Relaxed crystal structures

Sc11Ga20WO48 (P1), relaxed in r2SCAN:
{"group": "P1", "cell": {"a": 10.361, "b": 10.34, "c": 10.408, "alpha": 109.69, "beta": 109.39, "gamma": 109.45}, "sites": [["W", "1a", 0.1543, 0.8753, 0.7521], ["Sc", "1a", 0.8744, 0.1244, 0.2499], ["Sc", "1a", 0.1203, 0.7467, 0.3708], ["Sc", "1a", 0.8746, 0.2509, 0.627], ["Sc", "1a", 0.3735, 0.6241, 0.2522], ["Sc", "1a", 0.6249, 0.3758, 0.7471], ["Sc", "1a", 0.3757, 0.2523, 0.1302], ["Sc", "1a", 0.625, 0.7495, 0.8765], ["Sc", "1a", 0.7481, 0.6305, 0.372], ["Sc", "1a", 0.2497, 0.3756, 0.6263], ["Sc", "1a", 0.2434, 0.8725, 0.1267], ["Sc", "1a", 0.7542, 0.1262, 0.8778], ["Ga", "1a", -0.0006, -0.0052, -0.0011], ["Ga", "1a", -0.007, -0.0022, 0.4935], ["Ga", "1a", 0.4983, 0.0011, 0.4995], ["Ga", "1a", 0.5018, 0.501, 0.5014], ["Ga", "1a", -0.0001, 0.5006, 0.5021], ["Ga", "1a", 0.5053, 0.0038, 0.0051], ["Ga", "1a", 0.4977, 0.4969, -0.0016], ["Ga", "1a", 0.0008, 0.4952, -0.0002], ["Ga", "1a", 0.3719, 0.1255, 0.7441], ["Ga", "1a", 0.6221, 0.8736, 0.249], ["Ga", "1a", 0.3812, 0.7528, 0.6267], ["Ga", "1a", 0.6257, 0.2527, 0.3759], ["Ga", "1a", 0.1252, 0.3713, 0.2496], ["Ga", "1a", 0.8815, 0.6291, 0.7554], ["Ga", "1a", 0.1216, 0.2361, 0.8696], ["Ga", "1a", 0.8754, 0.7484, 0.12], ["Ga", "1a", 0.7537, 0.3776, 0.1283], ["Ga", "1a", 0.2493, 0.624, 0.8773], ["Ga", "1a", 0.2499, 0.1275, 0.375], ["Ga", "1a", 0.744, 0.8737, 0.6228], ["O", "1a", 0.0825, 0.3724, 0.4066], ["O", "1a", 0.9312, 0.6444, 0.6062], ["O", "1a", 0.9666, 0.2837, 0.8727], ["O", "1a", 0.0341, 0.7032, 0.1349], ["O", "1a", 0.4114, 0.324, 0.7853], ["O", "1a", 0.5788, 0.6728, 0.2083], ["O", "1a", 0.5383, 0.9108, 0.8266], ["O", "1a", 0.4668, 0.096, 0.1761], ["O", "1a", 0.9655, 0.1735, 0.0886], ["O", "1a", 0.028, 0.8131, 0.939], ["O", "1a", 0.4183, 0.5933, 0.6304], ["O", "1a", 0.588, 0.4128, 0.3741], ["O", "1a", 0.5323, 0.1301, 0.7079], ["O", "1a", 0.464, 0.871, 0.2911], ["O", "1a", 0.0792, 0.2072, 0.6739], ["O", "1a", 0.9141, 0.7877, 0.3176], ["O", "1a", 0.675, 0.5901, 0.9609], ["O", "1a", 0.32, 0.397, 0.0315], ["O", "1a", 0.093, 0.1298, 0.4176], ["O", "1a", 0.8815, 0.8656, 0.5554], ["O", "1a", 0.6263, 0.2116, 0.5333], ["O", "1a", 0.3678, 0.7898, 0.4653], ["O", "1a", 0.717, 0.1788, 0.0903], ["O", "1a", 0.2858, 0.8252, 0.9213], ["O", "1a", 0.8696, 0.91, 0.0871], ["O", "1a", 0.1244, 0.0733, 0.9057], ["O", "1a", 0.7907, 0.3688, 0.9663], ["O", "1a", 0.2109, 0.6257, 0.0361], ["O", "1a", 0.8256, 0.2946, 0.4218], ["O", "1a", 0.1826, 0.7121, 0.5922], ["O", "1a", 0.4091, 0.3252, 0.5366], ["O", "1a", 0.5818, 0.6755, 0.4631], ["O", "1a", 0.7085, 0.0373, 0.6307], ["O", "1a", 0.2858, 0.9653, 0.3712], ["O", "1a", 0.6787, 0.582, 0.709], ["O", "1a", 0.324, 0.4129, 0.2885], ["O", "1a", 0.0941, 0.4651, 0.6772], ["O", "1a", 0.9101, 0.5393, 0.329], ["O", "1a", 0.6224, 0.9125, 0.09], ["O", "1a", 0.3785, 0.0855, 0.9052], ["O", "1a", 0.789, 0.9122, 0.8218], ["O", "1a", 0.2147, 0.0903, 0.179], ["O", "1a", 0.8207, 0.0383, 0.4019], ["O", "1a", 0.1695, 0.9619, 0.5893], ["O", "1a", 0.4075, 0.5843, 0.8742], ["O", "1a", 0.5935, 0.4159, 0.1252], ["O", "1a", 0.8732, 0.4619, 0.7884], ["O", "1a", 0.1293, 0.532, 0.2118]]}

Sc11Ga20VO48 (F222), relaxed in r2SCAN:
{"group": "F222", "cell": {"a": 11.925, "b": 16.871, "c": 16.887}, "sites": [["Sc", "4a", 0, 0, 0], ["Sc", "4b", 0, 0, 0.5], ["Sc", "4c", 0.25, 0.25, 0.25], ["Sc", "16k", 0.1249, 0.0626, 0.3124], ["Sc", "16k", 0.1257, 0.1877, 0.9371], ["Ga", "8e", 0.2499, 0, 0], ["Ga", "8j", 0.5016, 0.25, 0.25], ["Ga", "16k", 0.1242, 0.1249, 0.1253], ["Ga", "16k", 0.125, 0.1256, 0.6256], ["Ga", "16k", 0.1261, 0.0634, 0.8116], ["Ga", "16k", 0.1256, 0.1876, 0.4375], ["V", "4d", 0.25, 0.25, 0.75], ["O", "16k", 0.0266, 0.1078, 0.4168], ["O", "16k", 0.0284, 0.0835, 0.8924], ["O", "16k", 0.0645, 0.0616, 0.7129], ["O", "16k", 0.065, 0.2133, 0.0614], ["O", "16k", 0.1001, 0.1712, 0.2311], ["O", "16k", 0.104, 0.233, 0.6716], ["O", "16k", 0.1493, 0.0193, 0.579], ["O", "16k", 0.1487, 0.0788, 0.0197], ["O", "16k", 0.1842, 0.0367, 0.1891], ["O", "16k", 0.1852, 0.1885, 0.537], ["O", "16k", 0.2237, 0.1669, 0.3571], ["O", "16k", 0.2253, 0.1436, 0.831]]}

Sc11Ga20RuO48 (F222), relaxed in r2SCAN:
{"group": "F222", "cell": {"a": 11.964, "b": 16.91, "c": 16.934}, "sites": [["Sc", "4a", 0, 0, 0], ["Sc", "4b", 0, 0, 0.5], ["Sc", "4c", 0.25, 0.25, 0.25], ["Sc", "16k", 0.1253, 0.0625, 0.3125], ["Sc", "16k", 0.1251, 0.1872, 0.9384], ["Ga", "8e", 0.2502, 0, 0], ["Ga", "8j", 0.0006, 0.25, 0.25], ["Ga", "16k", 0.1242, 0.0622, 0.8127], ["Ga", "16k", 0.1245, 0.1248, 0.6243], ["Ga", "16k", 0.1252, 0.125, 0.125], ["Ga", "16k", 0.1248, 0.1876, 0.4374], ["Ru", "4d", 0.25, 0.25, 0.75], ["O", "16k", 0.0264, 0.083, 0.8927], ["O", "16k", 0.0271, 0.1071, 0.4171], ["O", "16k", 0.0656, 0.0614, 0.7131], ["O", "16k", 0.0662, 0.2127, 0.0608], ["O", "16k", 0.0965, 0.2308, 0.6689], ["O", "16k", 0.1012, 0.1711, 0.2306], ["O", "16k", 0.149, 0.0191, 0.5787], ["O", "16k", 0.1493, 0.0787, 0.0193], ["O", "16k", 0.1845, 0.037, 0.189], ["O", "16k", 0.1844, 0.1889, 0.5366], ["O", "16k", 0.2231, 0.1413, 0.8355], ["O", "16k", 0.2228, 0.1668, 0.3573]]}

Sc11Ga20RuO48 (P1), relaxed in r2SCAN:
{"group": "P1", "cell": {"a": 10.355, "b": 10.324, "c": 10.335, "alpha": 70.96, "beta": 70.46, "gamma": 109.5}, "sites": [["Ru", "1a", 0.4017, 0.1233, 0.7513], ["Sc", "1a", 0.6245, 0.8756, 0.2497], ["Sc", "1a", 0.75, 0.3759, 0.3711], ["Sc", "1a", 0.2484, 0.6247, 0.6268], ["Sc", "1a", 0.1226, 0.3721, 0.2519], ["Sc", "1a", 0.878, 0.6284, 0.7475], ["Sc", "1a", 0.2462, 0.1222, 0.1286], ["Sc", "1a", 0.7498, 0.8737, 0.8761], ["Sc", "1a", 0.3761, 0.2574, 0.3741], ["Sc", "1a", 0.6237, 0.7488, 0.6267], ["Sc", "1a", 0.1183, 0.7473, 0.1263], ["Sc", "1a", 0.8765, 0.2487, 0.8779], ["Ga", "1a", 0.0019, -0.0034, -0.0017], ["Ga", "1a", 0.4995, 0.5034, 0.4946], ["Ga", "1a", -0.0015, 0.5011, 0.5], ["Ga", "1a", 0.0007, 0.0002, 0.5016], ["Ga", "1a", 0.4971, -0.001, 0.5037], ["Ga", "1a", 0.5007, 0, 0.0033], ["Ga", "1a", 0.4994, 0.4984, -0.0016], ["Ga", "1a", 0.0025, 0.4973, -0.0008], ["Ga", "1a", 0.6267, 0.3795, 0.7446], ["Ga", "1a", 0.3736, 0.6248, 0.2492], ["Ga", "1a", 0.7525, 0.1255, 0.6287], ["Ga", "1a", 0.2499, 0.877, 0.3756], ["Ga", "1a", 0.876, 0.1225, 0.2497], ["Ga", "1a", 0.1276, 0.8757, 0.7548], ["Ga", "1a", 0.2528, 0.3667, 0.8692], ["Ga", "1a", 0.7547, 0.6279, 0.1206], ["Ga", "1a", 0.6262, 0.2502, 0.1283], ["Ga", "1a", 0.3741, 0.7497, 0.8752], ["Ga", "1a", 0.8755, 0.7528, 0.3754], ["Ga", "1a", 0.1215, 0.251, 0.6235], ["O", "1a", 0.6761, 0.9665, 0.4073], ["O", "1a", 0.3258, 0.042, 0.6051], ["O", "1a", 0.0954, 0.4126, 0.8721], ["O", "1a", 0.9001, 0.5701, 0.1344], ["O", "1a", 0.6259, 0.538, 0.7852], ["O", "1a", 0.3716, 0.4645, 0.2086], ["O", "1a", 0.7133, 0.0856, 0.8271], ["O", "1a", 0.2902, 0.9189, 0.1759], ["O", "1a", 0.8768, 0.0852, 0.0888], ["O", "1a", 0.0954, 0.8779, 0.937], ["O", "1a", 0.788, 0.9635, 0.6307], ["O", "1a", 0.2143, 0.0389, 0.3746], ["O", "1a", 0.824, 0.4218, 0.7085], ["O", "1a", 0.1729, 0.5791, 0.2919], ["O", "1a", 0.4069, 0.5335, 0.674], ["O", "1a", 0.5964, 0.4699, 0.3185], ["O", "1a", 0.714, 0.6289, 0.961], ["O", "1a", 0.2882, 0.366, 0.0319], ["O", "1a", 0.6757, 0.7111, 0.4184], ["O", "1a", 0.3261, 0.3098, 0.5577], ["O", "1a", 0.0932, 0.6783, 0.5334], ["O", "1a", 0.9011, 0.3235, 0.466], ["O", "1a", 0.6263, 0.0891, 0.0901], ["O", "1a", 0.3699, 0.9092, 0.9167], ["O", "1a", 0.7841, 0.8234, 0.0866], ["O", "1a", 0.2186, 0.1675, 0.9054], ["O", "1a", 0.8254, 0.4035, 0.9661], ["O", "1a", 0.1765, 0.5932, 0.0353], ["O", "1a", 0.4045, 0.8744, 0.4212], ["O", "1a", 0.5862, 0.117, 0.5972], ["O", "1a", 0.873, 0.7889, 0.5372], ["O", "1a", 0.1199, 0.2132, 0.463], ["O", "1a", 0.0778, 0.4067, 0.6311], ["O", "1a", 0.9149, 0.5941, 0.3713], ["O", "1a", 0.9698, 0.8738, 0.7099], ["O", "1a", 0.0357, 0.1245, 0.2888], ["O", "1a", 0.4161, 0.7872, 0.6767], ["O", "1a", 0.5829, 0.2113, 0.3289], ["O", "1a", 0.5328, 0.8229, 0.0899], ["O", "1a", 0.471, 0.1793, 0.9038], ["O", "1a", 0.9673, 0.0901, 0.8222], ["O", "1a", 0.0359, 0.9118, 0.1793], ["O", "1a", 0.4192, 0.6368, 0.4024], ["O", "1a", 0.5803, 0.3674, 0.5901], ["O", "1a", 0.5337, 0.7104, 0.8737], ["O", "1a", 0.4684, 0.29, 0.1246], ["O", "1a", 0.0856, 0.6751, 0.7879], ["O", "1a", 0.9195, 0.3219, 0.2106]]}
